Relaxed structures: F-43m HfPdSn(100) on Pm-3m BaSnO3(100)

4 cells of HfPdSn(100) on 5 of BaSnO3(100), with [01-1] along [012]; the film is strained by +3.5% and +3.5% in the plane and −2.8% along its normal. The learned potential PET-MAD placed the film on the substrate, for up to three pairs of terminations. DFT then relaxed up to 6 Å on each side of the interface, with the rest of the substrate held and the rest of the film rigid, and the same atoms of each slab alone.

The interface (25 Ba, 28 Hf, 75 O, 28 Pd and 53 Sn atoms), relaxed in r2SCAN+rVV10:
209
Lattice="4.1233 8.2465 0 -8.2465 4.1233 0 0 0 56" pbc="T T F"
O -2.065 2.06 7.215
O -6.188 6.183 7.215
O -2.065 6.183 7.215
O 2.059 6.183 7.215
O -2.065 10.307 7.215
Ba -8.245 4.122 7.339
Ba -4.122 4.122 7.339
Ba 0.001 4.122 7.339
Ba -4.122 8.245 7.339
Ba 0.001 8.245 7.339
Sn -2.063 2.059 9.254
O 0 2.06 9.275
O -6.184 4.122 9.276
O -2.061 4.122 9.276
Sn -6.186 6.183 9.254
O -4.123 6.183 9.275
Sn -2.063 6.183 9.254
O 0 6.183 9.275
Sn 2.061 6.183 9.254
O -6.184 8.245 9.276
O -2.061 8.245 9.276
O 2.062 8.245 9.276
O -4.123 10.307 9.275
Sn -2.063 10.306 9.254
O 0 10.307 9.275
O -2.063 2.062 11.325
O -6.186 6.185 11.325
O -2.063 6.185 11.325
O 2.061 6.185 11.325
O -2.063 10.309 11.325
Ba -4.126 4.12 11.354
Ba -0.003 4.12 11.354
Ba -4.126 8.244 11.354
Ba -0.002 8.244 11.354
Ba 4.121 8.244 11.354
O -4.123 2.062 13.388
Sn -2.062 2.062 13.388
O 0 2.062 13.388
O -6.185 4.123 13.388
O -2.062 4.123 13.388
O 2.062 4.123 13.388
Sn -6.185 6.185 13.388
O -4.123 6.185 13.388
Sn -2.062 6.185 13.388
O 0 6.185 13.388
Sn 2.062 6.185 13.388
O -2.062 8.247 13.388
O 2.062 8.246 13.388
O -4.123 10.308 13.388
Sn -2.062 10.308 13.388
Ba 0 0 15.45
O -2.062 2.062 15.45
Ba -4.123 4.123 15.45
Ba 0 4.123 15.45
O -6.185 6.185 15.45
O -2.062 6.185 15.45
O 2.062 6.185 15.45
Ba -4.123 8.246 15.45
Ba 0 8.246 15.45
O -2.062 10.308 15.45
O -4.123 2.062 17.511
Sn -2.062 2.062 17.511
O 0 2.062 17.511
O -6.185 4.123 17.511
O -2.062 4.123 17.511
O 2.062 4.123 17.511
Sn -6.185 6.185 17.511
O -4.123 6.185 17.511
Sn -2.062 6.185 17.511
O 0 6.185 17.511
Sn 2.062 6.185 17.511
O -2.062 8.247 17.511
O 2.062 8.246 17.511
O -4.123 10.308 17.511
Sn -2.062 10.308 17.511
Ba 0 0 19.573
O -2.062 2.062 19.573
Ba -4.123 4.123 19.573
Ba 0 4.123 19.573
O -6.185 6.185 19.573
O -2.062 6.185 19.573
O 2.062 6.185 19.573
Ba -4.123 8.246 19.573
Ba 0 8.246 19.573
O -2.062 10.308 19.573
O -4.123 2.062 21.626
Sn -2.066 2.057 21.634
O -6.216 4.111 21.602
O 2.062 4.123 21.648
Sn -6.183 6.18 21.631
O -4.116 6.177 21.581
O -0.007 6.193 21.581
Sn 2.06 6.19 21.631
O 2.094 8.259 21.603
Sn -2.057 10.313 21.633
O -0.009 2.087 21.676
O -2.075 4.102 21.659
Sn -2.061 6.185 21.655
O -2.047 8.268 21.659
O -4.114 10.284 21.677
Ba 0 0.001 23.633
Ba -4.093 4.154 23.636
Ba -0.029 8.216 23.636
O -2.147 1.954 23.735
Ba 0.014 4.169 23.655
O -6.084 6.089 23.667
O -2.061 6.185 23.714
O 1.961 6.28 23.668
Ba -4.137 8.201 23.655
O -1.975 10.417 23.734
O -0.1 2.142 25.447
O -4.022 10.232 25.446
O -6.182 8.246 25.575
O 0.001 10.305 25.626
O -2.195 4.319 25.682
O -1.929 8.052 25.682
Sn -2.074 2.302 25.76
Sn -2.048 10.068 25.758
Sn -6.35 6.179 25.884
Sn 2.228 6.191 25.884
Sn -2.06 6.185 26.372
O -6.323 3.2 27.19
O 2.208 9.164 27.188
O -0.689 5.768 27.769
O -3.43 6.603 27.769
Pd -6.18 8.247 27.875
Pd -4.116 2.062 28.049
Hf -6.399 3.217 29.109
Hf 2.289 9.15 29.108
Sn 0.984 1.992 29.274
Hf 0.199 5.102 29.323
Hf -4.313 7.268 29.325
Sn -5.096 10.377 29.274
Sn -3.196 3.92 29.468
Sn -0.914 8.449 29.468
Pd -1.022 3.125 30.848
Pd -3.088 9.245 30.848
Pd -5.146 5.171 30.867
Pd 1.035 7.198 30.867
Sn -2.067 1.044 32.362
Hf 1.033 2.07 32.395
Hf -3.08 4.146 32.432
Sn 0.005 5.153 32.413
Sn -4.115 7.216 32.413
Hf -1.03 8.223 32.432
Hf -5.143 10.299 32.395
Sn -2.043 11.325 32.362
Pd -4.116 2.061 33.933
Pd -8.24 4.123 33.933
Pd -2.055 6.185 33.933
Pd -6.178 8.246 33.933
Hf -2.055 1.03 35.463
Hf -6.178 3.092 35.463
Sn -3.086 4.123 35.463
Hf 0.007 5.154 35.463
Sn -7.209 6.185 35.463
Hf -4.116 7.215 35.463
Sn -1.024 8.246 35.463
Sn -5.147 10.308 35.463
Pd -1.024 3.092 36.994
Pd -5.147 5.154 36.994
Pd 1.038 7.215 36.994
Pd -3.086 9.277 36.994
Sn -2.055 1.03 38.525
Sn -6.178 3.092 38.525
Hf -3.086 4.123 38.525
Sn 0.007 5.154 38.525
Hf -7.209 6.185 38.525
Sn -4.116 7.215 38.525
Hf -1.024 8.246 38.525
Hf -5.147 10.308 38.525
Pd -4.116 2.061 40.056
Pd -8.24 4.123 40.056
Pd -2.055 6.185 40.056
Pd -6.178 8.246 40.056
Hf -2.055 1.03 41.587
Hf -6.178 3.092 41.587
Sn -3.086 4.123 41.587
Hf 0.007 5.154 41.587
Sn -7.209 6.185 41.587
Hf -4.116 7.215 41.587
Sn -1.024 8.246 41.587
Sn -5.147 10.308 41.587
Pd -1.024 3.092 43.118
Pd -5.147 5.154 43.118
Pd 1.038 7.215 43.118
Pd -3.086 9.277 43.118
Sn -2.054 1.036 44.621
Sn 0.004 5.151 44.619
Sn -4.115 7.221 44.621
Sn -2.057 11.336 44.619
Hf -3.092 4.126 44.654
Hf -7.204 6.183 44.653
Hf 3.093 6.187 44.654
Hf -1.02 8.244 44.653
Pd -4.12 2.062 46.14
Pd -8.243 4.125 46.14
Pd -2.058 6.186 46.14
Pd -6.181 8.247 46.14
Hf -6.165 3.124 47.598
Hf 0.02 5.186 47.598
Hf -4.133 7.179 47.602
Hf 2.051 9.241 47.602
Sn -3.253 4.205 47.852
Sn -7.034 6.097 47.852
Sn 2.932 6.267 47.852
Sn -0.849 8.159 47.852
Pd -1.021 3.09 48.832
Pd -3.083 9.274 48.832

The strained slab of F-43m HfPdSn(100) alone (28 Hf, 28 Pd and 28 Sn atoms), relaxed in r2SCAN+rVV10:
84
Lattice="4.1233 8.2465 0 -8.2465 4.1233 0 0 0 34.56" pbc="T T F"
Pd -4.104 2.063 6.953
Pd -6.165 8.248 6.953
Sn -2.994 4.285 7.961
Sn -7.276 6.027 7.961
Sn -1.091 8.089 7.961
Sn -5.056 10.47 7.961
Hf -2.011 1.018 8.197
Hf -6.198 3.112 8.196
Hf -0.013 5.174 8.196
Hf -4.073 7.203 8.197
Pd -1.012 3.095 9.677
Pd -5.135 5.157 9.678
Pd 1.05 7.218 9.678
Pd -3.074 9.28 9.677
Hf -3.071 4.13 11.144
Hf -7.199 6.184 11.144
Hf -1.014 8.246 11.144
Hf -5.133 10.315 11.144
Sn -2.047 1.036 11.183
Sn -6.163 3.093 11.183
Sn 0.022 5.155 11.183
Sn -4.108 7.221 11.183
Pd -4.104 2.065 12.687
Pd -8.228 4.127 12.687
Pd -2.043 6.189 12.687
Pd -6.166 8.25 12.687
Hf -2.043 1.034 14.218
Hf -6.166 3.096 14.218
Sn -3.074 4.127 14.218
Hf 0.019 5.158 14.218
Sn -7.197 6.189 14.218
Hf -4.104 7.219 14.218
Sn -1.012 8.25 14.218
Sn -5.135 10.312 14.218
Pd -1.012 3.096 15.749
Pd -5.135 5.158 15.749
Pd 1.05 7.219 15.749
Pd -3.074 9.281 15.749
Sn -2.043 1.034 17.28
Sn -6.166 3.096 17.28
Hf -3.074 4.127 17.28
Sn 0.019 5.158 17.28
Hf -7.197 6.189 17.28
Sn -4.104 7.219 17.28
Hf -1.012 8.25 17.28
Hf -5.135 10.312 17.28
Pd -4.104 2.065 18.81
Pd -8.228 4.127 18.81
Pd -2.043 6.189 18.81
Pd -6.166 8.25 18.81
Hf -2.043 1.034 20.341
Hf -6.166 3.096 20.341
Sn -3.074 4.127 20.341
Hf 0.019 5.158 20.341
Sn -7.197 6.189 20.341
Hf -4.104 7.219 20.341
Sn -1.012 8.25 20.341
Sn -5.135 10.312 20.341
Pd -1.012 3.096 21.872
Pd -5.135 5.158 21.872
Pd 1.05 7.219 21.872
Pd -3.074 9.281 21.872
Sn -2.042 1.04 23.375
Sn -6.169 3.093 23.374
Hf -3.08 4.13 23.408
Sn 0.016 5.154 23.374
Hf -7.192 6.186 23.408
Sn -4.103 7.225 23.375
Hf -1.008 8.248 23.408
Hf -5.142 10.315 23.408
Pd -4.108 2.066 24.895
Pd -8.231 4.128 24.894
Pd -2.046 6.19 24.894
Pd -6.17 8.251 24.895
Hf -6.153 3.128 26.353
Hf 0.031 5.189 26.353
Hf -4.122 7.183 26.356
Hf 2.063 9.245 26.356
Sn -3.241 4.209 26.607
Sn -7.022 6.101 26.607
Sn 2.944 6.271 26.607
Sn -0.837 8.163 26.607
Pd -1.009 3.094 27.587
Pd -3.071 9.278 27.587

The interface (25 Ba, 28 Hf, 75 O, 28 Pd and 53 Sn atoms), relaxed in r2SCAN+rVV10:
209
Lattice="4.1233 8.2465 0 -8.2465 4.1233 0 0 0 56" pbc="T T F"
Sn -2.063 2.06 7.213
O -0.001 2.059 7.194
O -6.182 4.122 7.194
O -2.059 4.122 7.194
Sn -6.187 6.184 7.213
O -4.124 6.182 7.194
Sn -2.063 6.184 7.213
O -0.001 6.182 7.194
Sn 2.06 6.184 7.213
O -6.182 8.245 7.194
O -2.059 8.245 7.194
O 2.064 8.245 7.194
O -4.124 10.306 7.194
Sn -2.063 10.307 7.213
O -0.001 10.306 7.194
O -2.062 2.061 9.239
Ba -4.125 4.12 9.185
Ba -0.002 4.12 9.185
O -6.185 6.184 9.239
O -2.062 6.184 9.239
O 2.062 6.184 9.239
Ba -4.125 8.243 9.185
Ba -0.002 8.243 9.185
Ba 4.122 8.243 9.185
O -2.062 10.307 9.239
O -4.123 2.061 11.295
Sn -2.061 2.06 11.301
O 0.001 2.061 11.295
O -6.183 4.122 11.296
O -2.059 4.122 11.296
Sn -6.184 6.183 11.301
O -4.123 6.184 11.295
Sn -2.061 6.183 11.301
O 0.001 6.184 11.295
Sn 2.062 6.183 11.301
O -6.183 8.245 11.296
O -2.059 8.245 11.296
O 2.064 8.245 11.296
O -4.122 10.308 11.295
Sn -2.061 10.306 11.301
Ba 0 0 13.355
O -2.062 2.062 13.355
Ba -4.123 4.123 13.355
Ba 0 4.123 13.355
O -6.185 6.185 13.355
O -2.062 6.185 13.355
O 2.062 6.185 13.355
Ba -4.123 8.246 13.355
Ba 0 8.246 13.355
O -2.062 10.308 13.355
O -4.123 2.062 15.417
Sn -2.062 2.062 15.417
O 0 2.062 15.417
O -6.185 4.123 15.417
O -2.062 4.123 15.417
O 2.062 4.123 15.417
Sn -6.185 6.185 15.417
O -4.123 6.185 15.417
Sn -2.062 6.185 15.417
O 0 6.185 15.417
Sn 2.062 6.185 15.417
O -2.062 8.247 15.417
O 2.062 8.246 15.417
O -4.123 10.308 15.417
Sn -2.062 10.308 15.417
Ba 0 0 17.479
O -2.062 2.062 17.479
Ba -4.123 4.123 17.479
Ba 0 4.123 17.479
O -6.185 6.185 17.479
O -2.062 6.185 17.479
O 2.062 6.185 17.479
Ba -4.123 8.246 17.479
Ba 0 8.246 17.479
O -2.062 10.308 17.479
O -4.123 2.062 19.54
Sn -2.062 2.062 19.54
O 0 2.062 19.54
O -6.185 4.123 19.54
O -2.062 4.123 19.54
O 2.062 4.123 19.54
Sn -6.185 6.185 19.54
O -4.123 6.185 19.54
Sn -2.062 6.185 19.54
O 0 6.185 19.54
Sn 2.062 6.185 19.54
O -2.062 8.247 19.54
O 2.062 8.246 19.54
O -4.123 10.308 19.54
Sn -2.062 10.308 19.54
O -2.067 2.119 21.61
Ba -8.236 4.13 21.611
Ba -4.159 4.102 21.581
Ba 0.032 4.086 21.59
O -6.127 6.184 21.624
O -2.066 6.214 21.573
O 2.001 6.171 21.607
Ba -4.156 8.272 21.571
Ba 0.032 8.276 21.566
O -2.048 10.25 21.612
Sn -2.06 6.185 23.546
O 0 2.066 23.636
O -6.173 4.14 23.638
O -6.171 8.247 23.6
O 2.048 8.237 23.571
O -4.1 10.292 23.598
O -0.015 10.292 23.628
Sn -2.062 2.072 23.674
Sn -6.176 6.198 23.722
Sn 2.062 6.179 23.666
Sn -2.06 10.307 23.684
O -2.073 4.179 23.778
O -4.054 6.207 23.845
O -0.067 6.175 23.834
O -2.044 8.183 23.897
Ba -0.018 0.079 25.69
O -2.095 1.959 25.669
Ba -4.154 4.073 25.73
O 2.123 6.204 25.663
Ba 0.188 8.248 25.672
Ba -4.242 8.39 25.711
O -2.09 10.392 25.711
Ba 0.014 4.023 25.842
O -6.209 6.256 25.751
O -2.043 5.214 27.062
Pd -1.953 10.23 27.852
Hf -2.185 5.247 28.928
Sn 1.487 6.677 29.084
Sn -0.755 1.929 29.172
Sn -4.97 4.085 29.22
Sn -3.047 8.123 29.166
Hf -5.927 6.923 29.335
Hf 0.046 9.308 29.365
Hf -3.82 11.252 29.437
Pd 0.28 4.485 29.895
Pd -2.894 3.004 30.781
Pd -0.882 7.177 30.762
Pd -5.031 9.169 30.81
Pd -6.974 5.032 30.927
Hf -0.84 1.999 32.301
Hf -4.908 4.02 32.337
Sn -1.857 5.077 32.256
Hf 1.165 6.116 32.284
Hf -2.924 8.15 32.294
Sn 0.196 9.188 32.332
Sn -6.002 7.144 32.35
Sn -3.969 11.222 32.376
Pd 0.187 4.042 33.847
Pd -3.937 6.103 33.847
Pd 2.248 8.165 33.847
Pd -1.875 10.227 33.847
Sn -0.844 1.98 35.377
Sn -4.967 4.042 35.377
Hf -1.875 5.072 35.377
Sn 1.218 6.103 35.377
Hf -5.998 7.134 35.377
Sn -2.906 8.165 35.377
Hf 0.187 9.196 35.377
Hf -3.937 11.257 35.377
Pd -2.906 3.011 36.908
Pd -7.029 5.072 36.908
Pd -0.844 7.134 36.908
Pd -4.967 9.196 36.908
Hf -0.844 1.98 38.439
Hf -4.967 4.042 38.439
Sn -1.875 5.072 38.439
Hf 1.218 6.103 38.439
Sn -5.998 7.134 38.439
Hf -2.906 8.165 38.439
Sn 0.187 9.196 38.439
Sn -3.937 11.257 38.439
Pd 0.187 4.042 39.97
Pd -3.937 6.103 39.97
Pd 2.248 8.165 39.97
Pd -1.875 10.227 39.97
Sn -0.844 1.98 41.501
Sn -4.967 4.042 41.501
Hf -1.875 5.072 41.501
Sn 1.218 6.103 41.501
Hf -5.998 7.134 41.501
Sn -2.906 8.165 41.501
Hf 0.187 9.196 41.501
Hf -3.937 11.257 41.501
Pd -2.906 3.011 43.032
Pd -7.029 5.072 43.032
Pd -0.844 7.134 43.032
Pd -4.967 9.196 43.032
Sn -1.877 5.069 44.533
Sn -5.997 7.139 44.535
Sn 0.188 9.201 44.535
Sn -3.939 11.254 44.533
Hf -0.84 1.978 44.567
Hf -4.974 4.044 44.568
Hf 1.211 6.106 44.568
Hf -2.901 8.163 44.567
Pd 0.183 4.043 46.054
Pd -3.94 6.105 46.054
Pd 2.245 8.166 46.054
Pd -1.878 10.227 46.054
Hf -1.862 5.104 47.512
Hf -6.015 7.098 47.515
Hf 0.17 9.16 47.515
Hf -3.924 11.289 47.512
Sn -0.669 1.892 47.766
Sn -5.135 4.124 47.766
Sn 1.05 6.185 47.766
Sn -2.731 8.077 47.766
Pd -2.903 3.008 48.746
Pd -4.965 9.193 48.746
